Relaxed structures from a DFT study of Si on As's site at the Ga core of the 90° Shockley partial in GaAs (F-43m)

They can include metastable forms and reference structures, such as a clean host or a free molecule. Learned potentials proposed many of the starting structures, and made any amorphous part.

The defect in the dipole's cell (As287Ga288Si, charge +1), relaxed in r2SCAN:
576
Lattice="19.6274 -19.6999 0.0151 21.968 19.6999 -0.0305 0 0 16.0337" pbc="T T T"
As 20.425 -16.829 0.019
Ga 22.714 -15.998 0.022
As 15.68 -13.537 0.015
As 22.617 -13.54 0.015
Ga 18.001 -12.715 0.014
Ga 24.896 -12.676 0.01
As 10.979 -10.256 0.026
As 17.968 -10.255 0.006
As 24.873 -10.232 0.004
Ga 20.287 -9.437 0.005
As 27.196 -6.976 0
Ga 29.502 -6.196 0.015
Ga 8.583 -6.113 0.025
As 8.516 -3.665 0.029
As 29.561 -3.739 0.009
Ga 3.81 -2.867 0.023
Ga 1.11 0.412 0.031
As 35.446 2.824 0.006
As 7.62 2.856 0.001
Ga 23.47 3.712 -0.013
Ga 37.759 3.706 -0.007
Ga 16.636 3.764 -0.009
As 30.599 6.105 0.032
As 16.712 6.195 0.001
As 23.578 6.164 -0.007
Ga 19.005 7 -0.007
Ga 25.908 6.976 0
Ga 32.937 6.956 0.002
As 12.129 9.421 -0.014
As 19.024 9.443 0
As 25.942 9.434 -0.001
Ga 14.426 10.212 0.024
Ga 21.321 10.269 -0.007
Ga 28.267 10.257 0.013
As 21.281 12.722 -0.009
As 28.241 12.717 -0.001
Ga 16.689 13.467 -0.01
Ga 23.584 13.545 -0.009
As 23.474 15.999 -0.016
Ga 18.854 16.799 -0.017
As 3.45 -0.416 0.091
Ga 7.957 0.361 0.091
Ga 30.585 3.62 0.084
As 14.403 12.649 0.066
Ga 31.873 -3.014 0.214
Ga 13.834 0.627 0.272
As 32.431 -0.625 0.724
Ga 11.574 0.607 1.312
As 34.725 -0.616 1.744
As 12.238 -3.578 1.848
As 28.786 -0.472 1.943
Ga 24.336 0.432 1.918
As 10.978 2.95 1.914
Ga 8.688 7.026 1.944
As 16.982 -16.82 2.019
Ga 19.286 -15.988 2.024
As 19.168 -13.536 2.017
As 26.038 -13.507 1.997
Ga 14.471 -12.751 2.02
Ga 21.472 -12.715 2.015
As 14.466 -10.269 2.013
As 21.436 -10.259 2.008
As 28.298 -10.245 1.989
Ga 30.607 -9.499 1.999
Ga 9.816 -9.39 2.033
Ga 16.801 -9.444 2.011
Ga 23.735 -9.429 2.008
As 30.603 -7.074 2.006
As 16.843 -6.976 2.007
As 23.764 -6.976 2.002
As 9.83 -6.9 2.017
Ga 19.177 -6.16 2.004
Ga 26.067 -6.165 2
Ga 12.179 -6.053 1.952
As 5.025 -3.673 2.034
As 19.308 -3.699 1.998
As 26.161 -3.709 1.993
Ga 35.107 -3.035 2.008
Ga 21.645 -2.859 1.99
Ga 28.467 -2.929 2.009
Ga 14.668 -2.826 1.965
As 15.227 -0.415 2.001
As 21.986 -0.411 1.957
Ga 17.506 0.413 1.998
Ga 39.282 0.429 1.982
As 4.231 2.87 2.01
As 17.719 2.87 1.988
As 24.635 2.878 1.98
Ga 34.155 3.572 2.011
Ga 20.022 3.704 1.993
Ga 27.008 3.675 1.994
Ga 6.484 3.75 1.959
Ga 13.208 3.843 1.951
As 27.086 6.142 1.999
As 34.099 6.071 1.998
As 20.128 6.157 1.996
As 13.273 6.256 1.995
Ga 29.435 6.945 2.042
Ga 15.575 7 2.002
Ga 22.436 6.992 1.999
As 15.583 9.431 2.022
As 22.471 9.448 2
As 29.462 9.431 2.016
Ga 17.873 10.249 2.005
Ga 24.786 10.273 2.002
As 17.834 12.694 2.006
As 24.76 12.732 1.999
Ga 20.12 13.528 1.997
Ga 27.078 13.568 2.004
As 20.009 15.98 1.987
Ga 22.29 16.818 1.988
As 21.973 19.274 2.003
Ga 32.889 -6.299 2.113
Ga 7.344 -2.794 2.062
Ga 4.637 0.421 2.088
As 31.706 2.773 2.138
As 32.854 -3.869 2.238
As 7.004 -0.344 2.223
Ga 31.031 0.399 2.45
As 11.786 -0.351 3.643
Ga 11.201 -2.75 3.907
As 38.078 -0.431 3.92
Ga 27.644 0.409 3.899
Ga 35.695 0.414 3.882
As 14.297 2.882 3.931
Ga 9.839 3.835 3.906
As 9.834 6.259 3.942
As 20.44 -16.826 4.028
Ga 22.73 -15.995 4.028
As 15.675 -13.547 4.02
As 22.615 -13.544 4.021
Ga 17.998 -12.723 4.018
Ga 24.903 -12.718 4.01
As 10.98 -10.265 4.029
As 17.97 -10.264 4.013
As 24.86 -10.271 4.009
Ga 27.152 -9.468 3.997
Ga 13.304 -9.398 4.01
Ga 20.287 -9.443 4.012
As 20.325 -6.984 4.006
As 27.153 -7.036 4.003
As 13.326 -6.911 3.986
Ga 29.463 -6.33 4.01
Ga 22.637 -6.152 4.004
Ga 15.684 -6.136 4.008
Ga 8.679 -6.003 4.026
As 29.457 -3.915 3.998
As 36.238 -3.767 4.032
As 15.792 -3.67 3.999
As 22.757 -3.695 3.996
As 8.71 -3.493 4.029
Ga 3.794 -2.877 4.028
Ga 18.171 -2.868 4.002
Ga 25.071 -2.869 3.994
As 18.58 -0.425 4.011
As 25.343 -0.416 3.967
Ga 1.14 0.42 4.021
Ga 14.074 0.422 3.953
Ga 20.912 0.426 3.996
As 28.146 2.831 4.022
As 21.156 2.878 3.994
As 35.415 2.856 3.999
As 7.571 2.997 3.995
Ga 16.59 3.698 3.979
Ga 23.489 3.711 3.99
Ga 37.755 3.696 3.984
As 16.684 6.148 4.001
As 23.596 6.171 3.997
Ga 32.939 6.942 4.011
Ga 12.126 7.032 3.989
Ga 18.984 6.97 3.998
Ga 25.928 6.993 4.001
As 19.012 9.42 4.003
As 12.125 9.455 4.006
As 25.971 9.462 4.002
Ga 14.436 10.202 4.033
Ga 21.311 10.256 4.004
Ga 28.303 10.304 4.011
As 21.274 12.71 4.002
As 28.31 12.788 4.002
Ga 16.689 13.484 4.018
Ga 23.577 13.536 4
As 23.463 15.989 3.995
Ga 18.854 16.818 3.984
As 3.465 -0.42 4.059
Ga 30.569 3.613 4.133
As 30.594 6.098 4.074
As 14.421 12.628 4.077
Ga 31.667 -3.042 4.241
Ga 8.048 0.602 4.29
As 31.151 -0.637 4.768
Ga 10.323 0.67 5.273
As 28.848 -0.62 5.759
As 34.776 -0.481 5.929
Ga 39.251 0.418 5.937
As 10.917 2.972 5.902
Ga 13.197 3.743 5.897
As 16.961 -16.827 6.022
Ga 19.274 -15.999 6.028
As 19.159 -13.544 6.027
As 26.039 -13.498 6.031
Ga 14.508 -12.709 6.024
Ga 21.466 -12.724 6.025
As 21.428 -10.268 6.019
As 14.485 -10.242 6.01
As 28.301 -10.245 6.003
Ga 30.605 -9.479 6.029
Ga 9.819 -9.397 6.033
Ga 16.816 -9.434 6.016
Ga 23.728 -9.442 6.011
As 30.601 -7.05 6.037
As 16.855 -6.973 6.006
As 23.752 -6.991 6.01
As 9.83 -6.904 6.03
Ga 19.187 -6.16 6.01
Ga 26.055 -6.197 6.008
Ga 12.177 -6.067 6.009
As 26.123 -3.751 6.006
As 5.016 -3.694 6.023
As 19.319 -3.702 6.001
As 12.228 -3.573 6.008
Ga 28.423 -3.024 5.983
Ga 14.649 -2.877 6.032
Ga 21.655 -2.863 6.003
Ga 35.078 -2.945 6.018
Ga 7.331 -2.824 6.018
As 15.085 -0.425 6
As 21.988 -0.415 6.011
Ga 17.46 0.424 6.003
Ga 24.308 0.444 5.995
As 4.237 2.879 6.025
As 17.698 2.873 5.994
As 24.618 2.888 6.004
Ga 20.023 3.701 5.997
Ga 26.976 3.703 6
Ga 34.234 3.688 6.04
Ga 6.494 3.764 6.017
As 34.153 6.15 6.014
As 13.252 6.181 5.98
As 20.123 6.155 6.003
As 27.076 6.163 6.013
Ga 8.695 7.022 5.962
Ga 15.552 6.969 6.001
Ga 22.438 6.985 6.002
As 15.572 9.407 6.034
As 22.471 9.44 6.006
As 29.457 9.452 6.025
Ga 17.868 10.224 6.007
Ga 24.788 10.263 6.006
As 17.839 12.668 6.009
As 24.758 12.722 6.002
Ga 20.118 13.53 6.003
Ga 27.076 13.551 6.001
As 20.008 15.987 5.993
Ga 22.292 16.825 5.996
As 21.976 19.283 5.979
Ga 32.896 -6.288 6.091
As 6.821 -0.404 6.149
Ga 4.513 0.422 6.093
Ga 29.421 6.975 6.05
As 32.865 -3.855 6.171
As 31.906 2.823 6.152
Ga 32.55 0.442 6.459
As 10.445 -0.332 7.694
As 25.506 -0.418 7.934
Ga 27.9 0.421 7.895
Ga 35.929 0.389 7.885
Ga 9.834 3.815 7.91
As 20.435 -16.826 8.035
Ga 22.726 -15.995 8.039
As 15.68 -13.537 8.031
As 22.62 -13.538 8.03
Ga 18.001 -12.715 8.033
Ga 24.899 -12.675 8.022
As 10.979 -10.257 8.042
As 17.969 -10.255 8.026
As 24.874 -10.232 8.017
Ga 13.314 -9.428 8.018
Ga 20.288 -9.438 8.024
Ga 27.174 -9.426 8.006
As 13.352 -6.953 7.995
As 20.324 -6.979 8.019
As 27.197 -6.98 8.014
Ga 15.702 -6.165 8.016
Ga 22.64 -6.153 8.016
Ga 29.502 -6.197 8.033
Ga 8.613 -6.108 8.038
As 36.227 -3.796 8.005
As 15.835 -3.703 8.01
As 22.764 -3.692 8.011
As 29.56 -3.74 8.026
As 8.534 -3.641 8.042
Ga 3.821 -2.865 8.04
Ga 18.197 -2.881 8.009
Ga 25.083 -2.859 8.006
Ga 10.859 -2.782 7.952
As 18.537 -0.432 8.009
As 38.224 -0.439 7.971
Ga 1.114 0.416 8.047
Ga 20.864 0.426 7.999
Ga 14.426 0.655 8.019
As 35.445 2.824 8.023
As 7.618 2.893 8.014
As 21.14 2.874 8.005
As 28.183 2.859 7.981
As 14.281 3.032 7.982
Ga 16.634 3.747 8
Ga 23.475 3.716 8.006
Ga 37.758 3.706 8.009
As 30.6 6.105 8.049
As 9.829 6.236 7.968
As 16.689 6.181 8.012
As 23.582 6.169 8.012
Ga 12.13 6.985 7.987
Ga 18.996 6.985 8.008
Ga 25.914 6.983 8.018
Ga 32.938 6.954 8.019
As 12.131 9.413 8.004
As 19.016 9.432 8.016
As 25.951 9.445 8.016
Ga 14.427 10.208 8.04
Ga 21.317 10.263 8.01
Ga 28.279 10.269 8.03
As 21.281 12.718 8.008
As 28.259 12.737 8.016
Ga 16.687 13.464 8.007
Ga 23.586 13.544 8.007
As 23.481 16 8
Ga 18.85 16.797 7.999
As 3.464 -0.414 8.111
Ga 7.999 0.431 8.109
Ga 30.586 3.62 8.102
As 14.402 12.645 8.083
Ga 31.871 -3.015 8.231
As 32.429 -0.626 8.741
As 34.722 -0.617 9.761
Ga 11.066 0.663 9.788
As 12.223 -3.607 9.903
Ga 24.329 0.431 9.944
As 16.983 -16.819 10.032
Ga 19.288 -15.987 10.039
As 19.169 -13.536 10.033
As 26.037 -13.498 10.014
Ga 14.472 -12.752 10.036
Ga 21.474 -12.716 10.033
As 14.466 -10.271 10.029
As 21.438 -10.261 10.025
As 28.298 -10.242 10.006
Ga 30.61 -9.503 10.017
Ga 16.801 -9.444 10.033
Ga 23.737 -9.432 10.025
As 30.603 -7.077 10.022
As 16.842 -6.974 10.035
As 23.767 -6.98 10.019
As 9.821 -6.909 10.042
Ga 19.178 -6.161 10.024
Ga 26.07 -6.169 10.016
Ga 12.172 -6.093 9.975
As 19.307 -3.698 10.026
As 26.164 -3.713 10.011
Ga 35.106 -3.036 10.025
Ga 14.642 -2.879 9.981
Ga 21.644 -2.861 10.012
Ga 28.469 -2.93 10.027
As 28.79 -0.473 9.962
As 21.972 -0.412 9.995
Ga 17.45 0.422 10.008
Ga 39.274 0.429 9.991
As 4.241 2.873 10.028
As 17.691 2.872 10.009
As 24.633 2.876 9.999
As 10.889 3.049 9.972
Ga 34.155 3.571 10.027
Ga 20.013 3.702 10.007
Ga 27.008 3.673 10.012
Ga 6.488 3.764 10.007
Ga 13.198 3.787 10.041
As 27.085 6.141 10.016
As 34.1 6.071 10.015
As 13.249 6.212 10.012
As 20.119 6.155 10.014
Ga 8.685 7.032 9.972
Ga 15.558 6.974 10.026
Ga 22.432 6.991 10.015
As 15.571 9.411 10.039
As 22.47 9.448 10.016
As 29.459 9.429 10.035
Ga 17.864 10.235 10.022
Ga 24.788 10.276 10.018
As 17.829 12.683 10.022
As 24.766 12.736 10.015
Ga 20.115 13.521 10.013
Ga 27.087 13.575 10.023
As 20.006 15.974 10.002
Ga 22.288 16.814 10.001
As 21.96 19.27 10.006
Ga 9.814 -9.4 10.051
Ga 32.889 -6.301 10.13
As 5.038 -3.663 10.051
Ga 7.36 -2.784 10.087
As 15.082 -0.425 10.051
Ga 4.672 0.428 10.092
Ga 29.435 6.943 10.059
As 7.08 -0.324 10.238
As 31.707 2.772 10.155
As 32.853 -3.871 10.255
Ga 31.034 0.398 10.469
As 11.739 -0.415 11.831
As 38.079 -0.431 11.935
Ga 27.645 0.408 11.916
Ga 35.696 0.414 11.899
As 20.44 -16.826 12.04
As 15.676 -13.548 12.036
As 22.616 -13.545 12.037
Ga 17.999 -12.724 12.035
Ga 24.903 -12.718 12.037
As 10.979 -10.268 12.048
As 17.971 -10.265 12.032
As 24.861 -10.272 12.027
Ga 27.152 -9.469 12.018
Ga 13.305 -9.405 12.027
Ga 20.288 -9.445 12.029
As 20.327 -6.986 12.023
As 27.154 -7.037 12.02
As 13.323 -6.919 12.01
Ga 29.464 -6.331 12.026
Ga 22.639 -6.155 12.021
Ga 15.674 -6.121 12.03
As 29.459 -3.916 12.014
As 36.238 -3.768 12.048
As 22.759 -3.699 12.013
As 15.767 -3.645 12.037
Ga 3.791 -2.875 12.045
Ga 18.15 -2.859 12.018
Ga 25.072 -2.873 12.01
Ga 11.153 -2.835 11.975
As 3.453 -0.421 12.037
As 25.346 -0.42 11.983
Ga 1.133 0.419 12.012
Ga 20.842 0.424 12.01
As 28.146 2.83 12.038
As 14.282 2.891 12.012
As 21.14 2.872 12.008
As 35.416 2.855 12.015
As 7.551 2.995 12.039
Ga 16.588 3.699 12.023
Ga 23.479 3.706 12.003
Ga 37.755 3.695 11.999
Ga 9.795 3.871 12.041
As 16.674 6.146 12.027
As 23.589 6.166 12.013
As 9.823 6.284 11.982
Ga 32.939 6.94 12.028
Ga 12.126 7.022 12.023
Ga 18.979 6.967 12.019
Ga 25.922 6.988 12.017
As 12.127 9.447 12.021
As 19.008 9.416 12.021
As 25.966 9.457 12.018
Ga 21.308 10.254 12.02
Ga 28.298 10.298 12.031
As 21.272 12.708 12.017
As 28.301 12.781 12.024
Ga 16.688 13.482 12.034
Ga 23.575 13.534 12.015
As 23.461 15.988 12.007
Ga 18.853 16.817 11.998
Ga 22.731 -15.996 12.052
Ga 8.668 -6.018 12.058
As 8.678 -3.51 12.069
As 18.47 -0.409 12.055
Ga 14.024 0.449 12.084
Ga 30.569 3.611 12.15
As 30.594 6.096 12.091
Ga 14.435 10.198 12.053
As 14.421 12.625 12.093
Ga 31.669 -3.042 12.258
Ga 8.112 0.612 12.356
As 31.154 -0.638 12.786
Ga 10.302 0.562 13.534
As 28.851 -0.621 13.775
As 34.781 -0.48 13.947
Ga 39.257 0.417 13.949
As 10.925 2.932 13.948
As 16.96 -16.828 14.037
Ga 19.272 -16.001 14.043
As 19.16 -13.546 14.042
Ga 14.509 -12.709 14.041
Ga 21.466 -12.726 14.043
As 21.429 -10.269 14.036
As 14.484 -10.242 14.029
As 28.298 -10.238 14.027
Ga 30.605 -9.479 14.045
Ga 16.814 -9.429 14.031
Ga 23.728 -9.443 14.03
As 16.851 -6.967 14.02
As 23.753 -6.993 14.027
Ga 19.183 -6.155 14.022
Ga 26.055 -6.197 14.025
Ga 12.173 -6.072 14.034
As 26.125 -3.752 14.022
As 4.999 -3.7 14.041
As 19.309 -3.697 14.011
Ga 28.425 -3.024 13.999
Ga 21.645 -2.863 14.014
Ga 35.081 -2.944 14.035
As 21.966 -0.414 14.007
Ga 24.292 0.442 13.998
As 4.224 2.874 14.046
As 17.691 2.862 14.024
As 24.611 2.885 14.016
Ga 13.199 3.742 14.022
Ga 20.01 3.691 14.014
Ga 26.971 3.7 14.013
As 20.118 6.149 14.021
As 34.154 6.149 14.031
As 13.251 6.182 14.011
As 27.072 6.159 14.029
Ga 8.688 7.03 14.009
Ga 15.551 6.97 14.036
Ga 22.431 6.979 14.018
As 22.466 9.435 14.022
As 29.453 9.446 14.043
Ga 17.868 10.226 14.027
Ga 24.782 10.258 14.023
As 17.84 12.67 14.026
As 24.749 12.715 14.018
Ga 20.118 13.531 14.019
Ga 27.064 13.546 14.023
As 20.009 15.988 14.007
Ga 22.292 16.826 14.01
As 21.983 19.285 13.987
As 26.035 -13.501 14.055
Ga 9.814 -9.399 14.052
As 30.602 -7.05 14.052
As 9.824 -6.91 14.057
Ga 32.897 -6.288 14.107
As 12.22 -3.594 14.058
Ga 7.3 -2.8 14.067
Ga 14.616 -2.796 14.063
As 6.746 -0.392 14.137
Ga 4.472 0.409 14.08
Ga 17.302 0.419 14.073
Ga 34.236 3.688 14.057
Ga 6.484 3.756 14.072
Ga 29.418 6.971 14.067
As 15.573 9.408 14.053
As 32.867 -3.855 14.188
As 14.91 -0.338 14.206
As 31.907 2.823 14.169
Ga 32.553 0.442 14.476
Si 10.184 -0.389 15.735
Ga 10.812 -2.696 15.947
As 25.501 -0.417 15.939
Ga 27.896 0.421 15.907
Ga 35.936 0.389 15.903
Ga 13.313 -9.424 16.037
Ga 27.171 -9.42 16.028
As 13.353 -6.953 16.016
As 20.322 -6.977 16.031
Ga 22.638 -6.151 16.03
Ga 15.698 -6.147 16.027
As 36.23 -3.792 16.022
As 15.826 -3.688 16.015
As 22.76 -3.69 16.022
Ga 18.183 -2.872 16.021
Ga 25.08 -2.858 16.019
As 18.534 -0.428 16.004
As 38.235 -0.436 15.99
Ga 20.852 0.425 15.999
As 21.139 2.872 16.019
As 28.181 2.859 15.995
As 14.361 3.002 16.021
Ga 9.851 3.773 15.97
As 9.831 6.211 15.989
Ga 12.124 6.994 16.012
